Relaxed surfaces of WTi3Si4As4 (P4mm)

Miller indices refer to the conventional cell with roughly a = 4.9 Å, c = 7.7 Å. A slab's termination, or an adsorbate's site, needn't be the most stable one. Unless it was free, the lattice is the bulk crystal's, which may come from another functional.

A (001) slab (8 As, 8 Si, 6 Ti and 2 W atoms), relaxed in r2SCAN with the first 8 atoms held:
24
Lattice="4.8891 0 0 0 4.8891 0 0 0 28.5473" pbc="T T F"
W 0 0 12.344
Ti 2.445 2.445 12.398
As 2.445 0 13.403
As 0 2.445 13.403
As 0 0 15.144
As 2.445 2.445 15.191
Ti 2.445 0 16.148
Ti 0 2.445 16.148
As 0 0 7.417
As 2.445 2.445 7.613
Ti 2.445 0 8.386
Ti 0 2.445 8.386
Si 1.22 1.22 10.402
Si 3.669 1.22 10.402
Si 1.22 3.669 10.402
Si 3.669 3.669 10.402
Si 1.223 1.223 18.138
Si 3.666 1.223 18.138
Si 1.223 3.666 18.138
Si 3.666 3.666 18.138
W 0 0 20.035
Ti 2.445 2.445 20.227
As 2.445 0 21.135
As 0 2.445 21.135
